Relaxed structures from a DFT study of interstitial H in amorphous InGaZnO4 of low density (5.53 g/cm³)

They can include metastable forms and reference structures, such as a clean host or a free molecule. Learned potentials proposed many of the starting structures, and made any amorphous part.

A periodic cell (Ga24HIn24O96Zn24, charge +1), relaxed in HSE06:
169
Lattice="13.157 0 0 0 13.157 0 0 0 13.157" pbc="T T T"
O 0.354 1.92 -0.001
O 10.532 9.715 0.099
O 7.939 12.339 0.103
Zn 3.577 12.938 0.297
Zn 0.372 13.043 0.329
O 8.478 4.898 0.365
In 4.775 8.494 0.367
Zn 5.004 2.953 0.525
O 2.549 4.896 0.5
O 3.393 1.687 0.625
O 6.48 1.784 0.624
Ga 9.499 0.006 0.707
H 9.191 5.457 0.754
O 10.522 6.549 0.759
In 2.213 10.249 0.767
In 8.063 2.976 1.036
Zn 9.479 8.245 0.974
In 6.231 11.492 0.975
In 6.736 6.216 1.102
Ga 12.057 10.17 1.092
O 3.07 8.473 1.5
O 4.007 11.46 1.488
O 12.427 11.938 1.494
O 5.71 4.457 1.635
O 0.537 6.231 1.629
Ga 0.137 2.397 1.826
In 11.749 5.179 1.774
O 5.766 7.852 2.135
O 11.689 3.136 2.153
Ga 2.003 5.253 2.225
O 9.998 0.412 2.356
O 1.034 0.884 2.367
Zn 2.73 1.947 2.454
O 11.954 9.092 2.619
O 1.362 10.622 2.633
O 1.414 3.534 2.717
O 7.975 6.317 2.695
O 9.073 8.903 2.772
O 6.642 10.953 2.845
O 8.671 3.338 2.957
Zn 10.261 2.206 3.111
Zn 13.053 7.529 3.066
O 3.47 5.82 3.195
O 4.251 2.795 3.284
Ga 4.844 4.533 3.259
In 3.964 7.995 3.324
In 0.285 12.309 3.345
Zn 3.694 11.776 3.396
O 11.902 5.907 3.664
In 7.388 8.125 3.651
Ga 10.526 9.353 3.794
O 4.968 0.012 3.978
O 1.642 7.916 4.091
Zn 9.941 12.729 4.108
In 8.056 4.969 4.206
Ga 1.748 9.839 4.244
Ga 6.585 12.183 4.156
O 3.588 9.914 4.309
O 2.147 12.393 4.483
O 8.025 0.035 4.583
Ga 4.644 1.666 4.709
O 5.871 4.963 4.727
O 10.142 10.909 4.676
O 5.59 8.21 4.795
O 12.11 12.982 4.808
Zn 1.538 3.244 4.944
O 10.233 1.612 4.96
Ga 12.399 4.844 5.075
O 12.748 2.995 5.236
O 1.113 5.142 5.258
O 8.182 6.868 5.287
O 11.042 8.416 5.305
O 0.403 10.381 5.29
O 2.86 1.908 5.371
In 8.248 1.793 5.611
Ga 1.815 6.816 5.627
Zn 4.997 9.896 5.71
O 6.337 11.211 5.681
Ga 11.885 1.439 5.849
O 6.017 2.151 5.753
Zn 5.426 6.596 5.774
O 8.27 3.841 5.911
Ga 2.194 0.274 5.958
Zn 12.657 8.99 6.238
O 3.506 6.688 6.309
Zn 12.837 11.854 6.314
O 11.479 5.63 6.428
In 9.899 7.03 6.381
Zn 10.072 10.422 6.506
O 0.548 0.388 6.811
In 6.389 3.911 6.794
O 0.64 7.593 6.789
Zn 7.186 12.249 6.992
O 8.165 0.831 7.491
O 11.878 10.561 7.517
O 11.223 1.408 7.63
O 5.91 5.857 7.565
O 4.417 10.244 7.581
O 3.057 13.092 7.568
O 9.641 8.798 7.674
O 8.734 11.293 7.73
In 12.971 6.02 7.916
O 6.896 8.575 7.982
O 8.937 6.015 8.098
In 3.599 6.095 8.298
Ga 4.311 11.96 8.273
Zn 9.69 13.147 8.293
Ga 7.3 6.78 8.41
O 5.919 12.816 8.388
O 6.598 2.974 8.583
Ga 8.297 9.734 8.593
O 0.682 2.601 8.662
O 1.617 5.658 8.682
Ga 5.249 9.118 8.747
In 1.484 0.723 8.839
Ga 11.996 2.642 8.777
O 11.685 4.449 8.861
O 11.55 7.125 8.918
Zn 11.163 8.96 8.886
Ga 6.916 1.173 8.961
O 3.851 4.267 9.179
Ga 10.396 5.703 9.174
Zn 12.216 11.538 9.236
O 4.02 7.877 9.368
Zn 1.886 3.911 9.463
O 0.652 12.3 9.784
O 10.557 12.373 9.818
O 3.698 11.743 10.04
O 6.092 9.928 10.126
O 7.116 6.973 10.22
O 8.207 0.745 10.313
In 5.438 3.524 10.253
O 8.86 9.681 10.384
O 5.697 1.449 10.541
O 11.532 2.214 10.534
O 1.414 9.312 10.478
O 11.799 9.881 10.482
O 2.599 1.404 10.556
Zn 4.177 0.356 10.722
Ga 2.898 8.299 10.801
Zn 1.896 11.293 10.812
O 9.964 5.779 10.962
In 10.118 0.912 11.113
O 1.129 4.017 11.319
In 7.295 8.751 11.41
Zn 4.957 10.844 11.391
O 6.945 3.954 11.536
In 7.976 5.636 11.539
Ga 13.065 8.966 11.473
In 10.197 10.857 11.495
O 2.646 6.663 11.617
O 12.681 7.184 11.748
Zn 12.55 3.13 11.817
O 4.174 3.75 12.016
In 7.022 0.748 12.072
O 3.579 9.498 12.065
In 2.315 2.582 12.228
Ga 11.174 6.237 12.229
O 5.231 12.559 12.377
Ga 3.86 5.507 12.471
In 0.931 5.798 12.514
O 10.661 12.598 12.523
O 5.272 6.602 12.743
O 1.91 12.056 12.736
O 12.17 4.754 12.842
O 9.164 1.664 12.946
O 8.016 7.462 12.886
O 6.215 9.822 12.873
O 0.299 9.623 13.146

A periodic cell (Ga24HIn24O96Zn24, charge -1), relaxed in r2SCAN:
169
Lattice="13.157 0 0 0 13.157 0 0 0 13.157" pbc="T T T"
O 0.37 1.95 0.041
O 10.529 9.804 0.033
O 7.884 12.262 0.215
O 8.807 4.92 0.357
In 4.8 8.402 0.372
Zn 3.611 12.932 0.443
Zn 0.462 13.114 0.458
O 2.603 4.748 0.575
O 6.465 1.705 0.708
Ga 9.452 13.14 0.744
In 7.929 3.12 0.836
O 10.842 6.915 0.798
In 2.231 10.205 0.803
O 3.286 1.612 0.858
Zn 4.928 2.79 0.882
Zn 9.499 8.355 0.939
Ga 12.035 10.253 1.04
In 6.962 6.257 1.12
In 6.239 11.371 1.12
O 3.121 8.463 1.522
O 12.44 11.976 1.535
In 10.55 4.847 1.619
O 0.74 6.36 1.57
O 4.107 11.43 1.578
O 6.035 4.451 1.665
Ga 0.066 2.475 1.874
O 11.505 2.954 1.88
Zn 12.331 7.252 2.231
O 5.817 7.798 2.161
Ga 2.006 5.253 2.288
O 9.838 0.335 2.436
O 0.911 0.916 2.456
O 11.953 9.139 2.545
O 8.18 6.462 2.731
O 9.107 9.009 2.728
O 1.465 10.68 2.674
Zn 2.659 1.921 2.784
O 1.378 3.54 2.79
O 8.958 3.592 2.753
O 4.552 2.765 3
O 6.75 10.652 2.972
Zn 10.291 2.138 3.132
Ga 4.995 4.547 3.219
O 3.571 5.738 3.166
O 11.489 5.765 3.261
In 3.99 7.961 3.369
In 0.281 12.285 3.435
Zn 3.622 11.793 3.478
In 7.374 8.317 3.64
Ga 10.568 9.363 3.77
O 5.134 13.049 3.859
O 1.965 7.865 4.139
In 8.141 5.053 4.203
Ga 1.758 9.722 4.226
Ga 6.631 11.955 4.234
Zn 9.915 12.678 4.192
O 3.602 9.989 4.34
Ga 4.896 1.615 4.466
O 2.123 12.433 4.615
O 12.279 3.106 4.728
Ga 12.164 4.94 4.734
O 5.966 4.957 4.736
O 10.176 10.886 4.706
O 5.564 8.22 4.841
O 7.993 13.008 4.842
O 10.215 1.423 4.945
O 3.095 1.891 4.897
Zn 1.173 3.186 4.974
O 12.211 12.905 5.011
O 0.904 5.153 5.166
O 0.351 10.303 5.194
O 8.075 6.937 5.344
O 11.009 8.378 5.267
Ga 1.861 6.719 5.579
In 8.302 1.749 5.667
O 6.135 2.136 5.666
Ga 11.981 1.511 5.774
Zn 5.511 6.596 5.798
Zn 4.894 9.874 5.782
O 6.356 11.05 5.792
Ga 2.205 0.572 5.889
O 8.359 3.836 5.87
O 0.755 1.666 6.137
O 11.397 5.651 6.226
Zn 12.658 8.865 6.153
O 3.547 6.474 6.291
In 9.839 7.047 6.402
Zn 12.993 11.732 6.39
Zn 10.123 10.398 6.528
O 0.709 7.552 6.744
In 6.469 3.903 6.78
Zn 7.24 12.277 6.949
O 11.896 10.377 7.54
O 2.935 0.085 7.571
O 8.219 0.876 7.578
O 11.293 1.41 7.584
O 5.927 5.828 7.599
O 4.315 10.297 7.636
H 0.368 12.563 7.638
In 12.971 5.874 7.667
O 9.603 8.78 7.686
O 8.775 11.318 7.725
O 6.852 8.574 8.047
O 8.918 5.978 8.133
Zn 9.786 0.007 8.261
In 3.61 6.014 8.312
Ga 4.237 12.062 8.258
O 5.879 12.871 8.277
O 1.608 5.463 8.509
Ga 7.292 6.771 8.473
O 6.545 2.965 8.602
Ga 8.289 9.752 8.57
O 11.674 4.413 8.721
O 11.591 7.083 8.682
Ga 12.002 2.603 8.81
Zn 11.248 8.917 8.814
Ga 5.186 9.15 8.769
O 0.68 2.508 8.894
Ga 6.91 1.149 8.998
In 1.527 0.667 9.106
Ga 10.453 5.716 9.145
Zn 12.344 11.534 9.144
O 3.998 7.845 9.367
O 3.853 4.353 9.492
Zn 1.865 3.905 9.609
O 10.667 12.4 9.777
O 3.645 11.832 10.036
O 0.584 12.33 10.132
O 6.016 9.931 10.175
O 8.181 0.611 10.342
O 7.131 6.91 10.292
In 5.505 3.507 10.399
O 8.819 9.726 10.366
O 11.829 9.845 10.432
O 1.468 9.304 10.486
O 5.724 1.415 10.573
O 11.439 2.317 10.573
O 2.643 1.469 10.733
Ga 2.915 8.235 10.847
Zn 4.172 0.374 10.888
O 10.066 5.952 10.926
Zn 1.921 11.252 10.947
In 10.097 0.918 11.124
O 1.105 4.048 11.431
In 7.29 8.748 11.404
Zn 4.921 10.854 11.443
In 10.241 10.89 11.398
Ga 13.094 8.965 11.453
O 7.132 3.867 11.619
In 8.134 5.609 11.6
O 2.699 6.624 11.731
O 12.788 7.164 11.656
Zn 12.499 3.164 11.908
In 7.015 0.671 12.14
O 3.59 9.479 12.087
O 4.311 3.642 12.216
Ga 11.257 6.329 12.262
In 2.331 2.651 12.436
O 5.188 12.543 12.408
O 10.607 12.601 12.536
Ga 3.916 5.42 12.555
In 0.919 5.785 12.672
O 5.353 6.515 12.793
O 9.069 1.609 12.938
O 12.023 4.765 12.914
O 8.104 7.505 12.885
O 6.221 9.781 12.912
O 1.966 12.042 12.854
O 0.297 9.638 13.136

A periodic cell (Ga24HIn24O96Zn24, charge -1), relaxed in HSE06:
169
Lattice="13.157 0 0 0 13.157 0 0 0 13.157" pbc="T T T"
O 0.378 1.951 0.036
O 10.526 9.815 0.049
O 7.853 12.29 0.21
O 8.812 4.908 0.349
In 4.8 8.418 0.38
Zn 3.612 12.939 0.432
Zn 0.468 13.115 0.46
O 2.605 4.762 0.574
O 6.471 1.74 0.675
Ga 9.427 13.146 0.729
O 3.292 1.628 0.837
In 7.941 3.122 0.828
O 10.829 6.895 0.796
In 2.224 10.219 0.823
Zn 4.928 2.812 0.865
Zn 9.501 8.353 0.946
In 6.938 6.256 1.107
Ga 12.035 10.255 1.053
In 6.231 11.376 1.111
O 3.139 8.501 1.535
O 12.455 11.973 1.541
In 10.548 4.835 1.62
O 0.742 6.359 1.566
O 4.107 11.45 1.576
O 6.014 4.462 1.65
Ga 0.075 2.48 1.86
O 11.518 2.963 1.896
Zn 12.319 7.237 2.222
O 5.818 7.801 2.163
Ga 2.008 5.256 2.285
O 9.837 0.328 2.414
O 0.922 0.923 2.442
O 11.924 9.129 2.544
O 8.956 3.584 2.741
O 8.142 6.416 2.721
O 1.458 10.68 2.69
Zn 2.667 1.948 2.768
O 1.377 3.545 2.772
O 9.089 8.969 2.756
O 4.548 2.778 3.007
O 6.76 10.714 2.952
Zn 10.285 2.123 3.118
Ga 4.991 4.557 3.209
O 3.571 5.748 3.16
O 11.479 5.751 3.261
In 4.001 7.974 3.367
In 0.304 12.307 3.429
Zn 3.646 11.805 3.485
In 7.382 8.236 3.652
Ga 10.553 9.364 3.777
O 5.128 13.084 3.868
In 8.135 5.025 4.197
O 2.005 7.881 4.168
Ga 1.788 9.737 4.239
Ga 6.625 11.991 4.224
Zn 9.887 12.676 4.172
O 3.628 9.998 4.335
Ga 4.893 1.643 4.479
O 2.132 12.448 4.61
Ga 12.169 4.944 4.736
O 5.971 4.953 4.722
O 10.183 10.893 4.702
O 12.284 3.116 4.759
O 5.575 8.194 4.843
O 7.989 13.036 4.821
O 10.219 1.417 4.94
O 3.094 1.909 4.909
Zn 1.173 3.19 4.991
O 12.239 12.909 4.998
O 0.912 5.162 5.128
O 0.403 10.29 5.237
O 8.123 6.908 5.318
O 11 8.407 5.291
Ga 1.861 6.713 5.58
In 8.312 1.742 5.678
O 6.141 2.154 5.668
Ga 11.984 1.506 5.771
Zn 5.466 6.562 5.797
Zn 4.922 9.868 5.776
O 6.336 11.094 5.777
Ga 2.211 0.58 5.889
O 8.357 3.821 5.86
O 0.757 1.661 6.143
O 11.418 5.676 6.226
Zn 12.675 8.864 6.157
O 3.533 6.447 6.315
In 9.849 7.045 6.402
Zn 12.999 11.731 6.385
Zn 10.136 10.374 6.526
O 0.707 7.53 6.745
In 6.488 3.9 6.787
Zn 7.232 12.267 6.968
O 11.901 10.37 7.55
O 2.925 0.069 7.572
O 8.212 0.864 7.577
O 11.287 1.408 7.578
O 5.954 5.817 7.592
O 4.336 10.286 7.638
In 12.963 5.881 7.686
O 9.615 8.761 7.705
O 8.773 11.296 7.716
H 0.344 12.583 7.652
O 8.932 5.987 8.132
O 6.861 8.572 8.062
In 3.582 6.011 8.326
Ga 4.233 12.049 8.252
O 5.869 12.871 8.291
Zn 9.786 13.153 8.254
O 1.595 5.442 8.497
Ga 7.301 6.768 8.474
O 6.542 2.961 8.597
Ga 8.307 9.738 8.579
O 11.659 4.402 8.706
O 11.61 7.071 8.727
Ga 11.99 2.595 8.809
Zn 11.271 8.91 8.819
Ga 5.188 9.136 8.777
O 0.664 2.486 8.906
Ga 6.906 1.152 8.998
In 1.526 0.662 9.102
Ga 10.455 5.709 9.15
Zn 12.336 11.541 9.153
O 3.983 7.839 9.362
O 3.857 4.345 9.465
Zn 1.858 3.889 9.601
O 10.654 12.395 9.783
O 3.647 11.824 10.027
O 0.596 12.328 10.121
O 5.999 9.901 10.194
O 8.173 0.632 10.349
O 7.16 6.922 10.291
In 5.502 3.515 10.386
O 8.802 9.743 10.382
O 1.464 9.295 10.505
O 11.827 9.837 10.454
O 5.723 1.431 10.57
O 11.424 2.306 10.571
O 2.639 1.46 10.726
Zn 4.18 0.373 10.856
O 10.073 5.932 10.932
Ga 2.913 8.232 10.854
Zn 1.922 11.248 10.945
In 10.084 0.913 11.123
O 1.113 4.043 11.435
In 7.287 8.748 11.41
Zn 4.912 10.851 11.445
In 10.245 10.879 11.404
Ga 13.094 8.962 11.475
O 7.111 3.917 11.588
In 8.145 5.62 11.601
O 2.688 6.618 11.721
O 12.789 7.165 11.69
Zn 12.503 3.155 11.9
In 7.001 0.679 12.132
O 3.591 9.468 12.091
O 4.296 3.661 12.193
Ga 11.261 6.312 12.267
In 2.336 2.647 12.418
O 5.181 12.552 12.392
O 10.571 12.594 12.524
Ga 3.907 5.431 12.552
In 0.921 5.776 12.675
O 5.329 6.537 12.804
O 9.07 1.617 12.932
O 12.033 4.757 12.913
O 8.087 7.5 12.889
O 6.222 9.781 12.919
O 1.967 12.033 12.86
O 0.297 9.644 13.15

A periodic cell (Ga24HIn24O96Zn24, charge -1), relaxed in r2SCAN:
169
Lattice="13.157 0 0 0 13.157 0 0 0 13.157" pbc="T T T"
O 0.303 9.567 0.081
O 10.511 9.743 0.078
O 7.903 12.26 0.139
Zn 3.541 12.901 0.258
Zn 0.353 13.056 0.282
O 8.79 4.852 0.39
In 4.806 8.422 0.378
O 3.373 1.634 0.592
Zn 4.959 2.888 0.592
O 6.415 1.684 0.71
O 2.574 4.829 0.671
Ga 9.466 13.101 0.726
In 2.217 10.227 0.808
In 7.929 3.046 0.859
O 10.78 6.871 0.933
Zn 9.445 8.332 1.002
In 6.199 11.443 1.038
In 6.887 6.184 1.141
Ga 12.013 10.196 1.095
O 3.139 8.499 1.523
O 4.005 11.481 1.501
O 12.434 11.943 1.464
O 5.9 4.371 1.656
In 10.52 4.785 1.689
O 0.645 6.353 1.657
Ga 0.069 2.406 1.757
O 11.563 2.947 2.08
O 1.027 0.862 2.225
O 5.838 7.794 2.186
O 9.898 0.255 2.414
Zn 2.709 1.91 2.406
Ga 1.903 5.283 2.449
Zn 12.248 7.203 2.373
O 1.396 3.438 2.649
O 11.899 9.111 2.608
O 8.133 6.323 2.739
O 1.394 10.628 2.691
O 8.919 3.501 2.763
O 9.063 8.948 2.821
O 6.636 10.894 2.923
Zn 10.22 2.029 3.109
O 4.278 2.77 3.196
Ga 4.885 4.518 3.218
O 3.554 5.795 3.19
In 0.326 12.339 3.288
O 11.441 5.63 3.389
In 4.018 8.028 3.364
Zn 3.71 11.834 3.414
In 7.404 8.128 3.709
O 5.03 0.043 3.938
Ga 10.543 9.335 3.857
In 8.096 4.923 4.221
O 2.039 7.979 4.163
Ga 6.615 12.174 4.202
Zn 10.007 12.664 4.196
Ga 1.797 9.822 4.297
O 3.658 10.07 4.327
O 2.166 12.544 4.447
O 1.112 5.203 4.575
Ga 4.68 1.688 4.668
Zn 1.543 3.206 4.742
O 5.93 4.907 4.704
O 8.075 13.149 4.662
O 12.129 13.059 4.68
Ga 12.35 4.814 4.752
O 10.163 10.855 4.771
O 5.598 8.203 4.886
O 10.259 1.615 4.999
O 12.806 3.021 5.149
O 11.115 8.316 5.294
O 2.923 2.011 5.383
Ga 1.912 6.679 5.438
O 8.153 6.818 5.351
O 0.46 10.368 5.396
In 8.308 1.727 5.742
Zn 4.987 9.924 5.741
O 6.292 11.265 5.748
O 6.041 2.107 5.776
Zn 5.447 6.529 5.773
Ga 2.206 0.38 5.949
Ga 11.962 1.486 5.856
O 8.297 3.8 5.937
Zn 12.825 11.929 6.195
O 11.56 5.487 6.263
O 3.529 6.336 6.26
In 9.972 6.884 6.293
Zn 12.727 8.915 6.324
O 0.695 7.359 6.584
Zn 10.135 10.47 6.64
O 0.533 0.554 6.735
In 6.394 3.864 6.824
Zn 7.193 12.215 7.088
O 11.349 11.807 7.391
O 8.243 0.758 7.6
O 11.224 1.614 7.61
O 5.93 5.804 7.59
O 4.411 10.226 7.622
O 3.011 13.097 7.57
O 9.639 8.723 7.666
In 12.965 5.948 7.818
O 8.627 11.154 7.778
O 6.896 8.484 8.044
O 9.013 6.022 8.13
Zn 9.96 13.09 8.101
H 10.362 8.351 8.232
In 3.593 6.021 8.304
Ga 4.281 11.965 8.282
O 5.883 12.84 8.42
Ga 7.33 6.697 8.458
O 0.654 2.692 8.741
O 6.638 2.97 8.655
O 1.591 5.686 8.739
O 11.556 7.292 8.71
Zn 12.482 9.102 8.736
Ga 8.279 9.654 8.686
In 1.429 0.784 8.836
Ga 11.959 2.76 8.827
Ga 5.237 9.067 8.767
O 11.698 4.585 8.941
Ga 6.938 1.145 9.03
Zn 12.152 11.625 9.173
O 3.835 4.241 9.295
Ga 10.465 5.901 9.274
O 4.001 7.818 9.377
Zn 1.843 3.982 9.605
O 0.626 12.316 9.762
O 10.49 12.39 9.891
O 3.663 11.729 10.047
O 6.078 9.86 10.161
O 7.146 6.824 10.287
O 8.137 0.724 10.409
In 5.464 3.521 10.357
O 8.852 9.584 10.443
O 1.395 9.247 10.464
O 11.9 9.898 10.505
O 2.549 1.425 10.572
O 5.638 1.441 10.59
O 11.429 2.311 10.559
Zn 4.113 0.352 10.738
Ga 2.882 8.218 10.838
Zn 1.849 11.265 10.78
O 10.027 6.027 11.037
In 10.078 0.906 11.137
O 1.045 4.088 11.433
In 7.285 8.663 11.446
Zn 4.93 10.799 11.395
In 10.226 10.847 11.438
In 8.105 5.544 11.647
Ga 13.074 8.951 11.566
O 7.005 3.861 11.711
O 2.636 6.636 11.749
O 12.741 7.148 11.748
Zn 12.422 3.226 11.878
In 6.96 0.669 12.129
O 4.175 3.736 12.094
O 3.585 9.448 12.061
In 2.257 2.609 12.261
Ga 11.216 6.338 12.39
O 5.195 12.497 12.365
Ga 3.833 5.48 12.623
O 10.662 12.586 12.561
O 1.882 12.006 12.709
In 0.893 5.787 12.77
O 5.321 6.516 12.817
O 6.228 9.777 12.907
O 9.115 1.608 12.985
O 11.969 4.741 12.998
O 8.06 7.44 12.952
O 0.292 1.916 13.081

A periodic cell (Ga24HIn24O96Zn24, charge -1), relaxed in HSE06:
169
Lattice="13.157 0 0 0 13.157 0 0 0 13.157" pbc="T T T"
O 0.306 9.576 0.101
O 10.508 9.755 0.095
O 7.872 12.289 0.151
Zn 3.546 12.906 0.256
Zn 0.373 13.057 0.296
O 8.808 4.832 0.377
In 4.806 8.434 0.39
O 3.382 1.648 0.574
Zn 4.971 2.917 0.556
O 6.431 1.725 0.677
O 2.581 4.845 0.666
Ga 9.447 13.103 0.722
In 2.211 10.242 0.833
In 7.957 3.042 0.857
O 10.774 6.851 0.917
Zn 9.455 8.327 1.012
In 6.19 11.444 1.035
In 6.861 6.186 1.13
Ga 12.013 10.203 1.109
O 3.157 8.538 1.538
O 4.001 11.494 1.501
O 12.449 11.945 1.471
O 5.878 4.389 1.646
O 0.655 6.355 1.641
In 10.53 4.772 1.68
Ga 0.078 2.414 1.75
O 11.569 2.941 2.066
O 1.035 0.875 2.223
O 5.833 7.791 2.193
Zn 12.247 7.194 2.349
O 9.897 0.251 2.402
Zn 2.72 1.943 2.38
Ga 1.911 5.291 2.434
O 1.394 3.451 2.641
O 11.87 9.101 2.605
O 8.099 6.284 2.724
O 1.386 10.635 2.707
O 8.926 3.498 2.754
O 9.046 8.915 2.843
O 6.618 10.966 2.922
Zn 10.228 2.021 3.103
O 4.255 2.808 3.224
Ga 4.882 4.54 3.212
O 3.549 5.812 3.191
In 0.344 12.358 3.288
O 11.452 5.614 3.369
In 4.026 8.046 3.368
Zn 3.728 11.846 3.422
In 7.409 8.06 3.712
O 5.011 0.1 3.916
Ga 10.527 9.335 3.864
In 8.091 4.899 4.21
O 2.071 7.995 4.187
Ga 6.586 12.235 4.2
Zn 9.98 12.661 4.183
Ga 1.815 9.838 4.31
O 3.673 10.078 4.325
O 2.17 12.547 4.449
O 8.06 0.027 4.646
O 1.11 5.207 4.578
Ga 4.666 1.724 4.684
Zn 1.537 3.216 4.745
Ga 12.352 4.82 4.745
O 5.938 4.918 4.687
O 12.156 13.067 4.677
O 10.154 10.861 4.762
O 5.615 8.193 4.888
O 10.257 1.598 4.994
O 12.798 3.028 5.149
O 8.194 6.785 5.323
O 11.087 8.357 5.332
O 2.911 2.014 5.396
Ga 1.916 6.677 5.435
O 0.492 10.371 5.42
Zn 5.016 9.928 5.733
Ga 11.962 1.484 5.845
In 8.317 1.72 5.755
O 6.031 2.132 5.785
Zn 5.428 6.513 5.776
O 6.212 11.365 5.752
O 8.293 3.781 5.918
Ga 2.21 0.378 5.952
O 11.556 5.504 6.244
Zn 12.827 11.93 6.196
O 3.522 6.329 6.276
In 9.977 6.889 6.297
Zn 12.752 8.923 6.345
O 0.69 7.337 6.572
Zn 10.149 10.446 6.635
O 0.547 0.547 6.743
In 6.417 3.865 6.832
Zn 7.188 12.205 7.112
O 11.345 11.8 7.387
O 8.244 0.75 7.604
O 11.229 1.607 7.598
O 5.954 5.793 7.585
O 4.436 10.213 7.626
O 3.02 13.087 7.568
O 9.642 8.697 7.7
In 12.945 5.952 7.807
O 8.614 11.116 7.75
O 9.009 6.007 8.124
O 6.899 8.477 8.066
Zn 9.972 13.084 8.094
In 3.56 6.02 8.307
H 10.366 8.319 8.254
Ga 4.289 11.951 8.271
Ga 7.336 6.691 8.466
O 5.882 12.838 8.45
O 6.636 2.963 8.653
O 1.569 5.646 8.697
O 11.545 7.258 8.727
Ga 8.293 9.638 8.695
In 1.439 0.762 8.83
O 0.646 2.652 8.768
Ga 11.957 2.736 8.829
Ga 5.236 9.05 8.778
Zn 12.483 9.081 8.761
O 11.687 4.556 8.9
Ga 6.943 1.147 9.037
Zn 12.144 11.627 9.176
O 3.84 4.255 9.289
Ga 10.458 5.861 9.263
O 3.981 7.81 9.368
Zn 1.836 3.965 9.59
O 0.626 12.313 9.754
O 10.481 12.386 9.896
O 3.665 11.723 10.035
O 6.054 9.825 10.187
In 5.463 3.529 10.342
O 7.18 6.839 10.292
O 8.133 0.74 10.423
O 1.399 9.245 10.495
O 8.828 9.614 10.462
O 11.905 9.894 10.538
O 2.558 1.409 10.564
O 5.645 1.459 10.595
O 11.413 2.302 10.561
Zn 4.134 0.348 10.703
Ga 2.885 8.218 10.847
Zn 1.849 11.268 10.777
O 10.041 5.984 11.031
In 10.07 0.897 11.14
O 1.06 4.076 11.435
Zn 4.918 10.796 11.399
In 10.235 10.835 11.444
In 7.282 8.665 11.458
Ga 13.08 8.95 11.593
O 6.98 3.918 11.683
In 8.119 5.557 11.652
O 2.625 6.631 11.737
O 12.746 7.149 11.774
Zn 12.435 3.207 11.873
In 6.949 0.67 12.127
O 4.163 3.751 12.072
O 3.596 9.433 12.068
In 2.269 2.595 12.236
Ga 11.225 6.317 12.381
O 5.192 12.5 12.356
Ga 3.826 5.488 12.609
O 10.625 12.573 12.555
O 1.889 11.999 12.717
In 0.897 5.774 12.764
O 5.298 6.537 12.825
O 6.234 9.771 12.928
O 9.126 1.611 12.984
O 11.987 4.732 12.99
O 8.048 7.43 12.954
O 0.313 1.916 13.082
